Relaxed crystal structures

Na2PtAs (Cmcm), relaxed in r2SCAN:
{"group": "Cmcm", "cell": {"a": 8.831, "b": 6.892, "c": 5.534}, "sites": [["Na", "8g", 0.1796, 0.3399, 0.25], ["Pt", "4a", 0, 0, 0], ["As", "4c", 0, 0.7117, 0.25]]}

Cs2PtAs2 (Cmcm), relaxed in B3LYP:
{"group": "Cmcm", "cell": {"a": 7.344, "b": 14.914, "c": 6.888}, "sites": [["Cs", "4c", 0, 0.4146, 0.25], ["Cs", "4c", 0, 0.7928, 0.25], ["Pt", "4a", 0, 0, 0], ["As", "8g", 0.1656, 0.0957, 0.25]]}

Cs2PtAs2 (Pnma), relaxed in r2SCAN:
{"group": "Pnma", "cell": {"a": 7.461, "b": 7.013, "c": 13.747}, "sites": [["Cs", "4c", 0.3646, 0.25, 0.1231], ["Cs", "4c", 0.2731, 0.25, 0.8319], ["Pt", "4a", 0, 0, 0], ["As", "4c", -0.1307, 0.25, 0.1087], ["As", "4c", 0.787, 0.25, -0.0613]]}

Rb2PtAs2 (Pnma), relaxed in r2SCAN:
{"group": "Pnma", "cell": {"a": 7.112, "b": 6.91, "c": 13.26}, "sites": [["Rb", "4c", 0.3567, 0.25, 0.1236], ["Rb", "4c", 0.2735, 0.25, 0.8336], ["Pt", "4a", 0, 0, 0], ["As", "4c", 0.8556, 0.25, 0.1118], ["As", "4c", 0.775, 0.25, 0.9343]]}

Cs2Pt3As4 (Fmmm), relaxed in r2SCAN:
{"group": "Fmmm", "cell": {"a": 7.412, "b": 12.216, "c": 12.673}, "sites": [["Cs", "8i", 0, 0, 0.1497], ["Pt", "4b", 0, 0, 0.5], ["Pt", "8e", 0.25, 0.25, 0], ["As", "16m", 0, 0.3281, 0.102]]}

Cs2PtAs2 (Cmme), relaxed in r2SCAN:
{"group": "Cmme", "cell": {"a": 14.208, "b": 6.992, "c": 7.415}, "sites": [["Cs", "8n", 0.1496, 0.25, 0.2958], ["Pt", "4c", 0, 0, 0], ["As", "8n", 0.0849, 0.25, 0.8182]]}
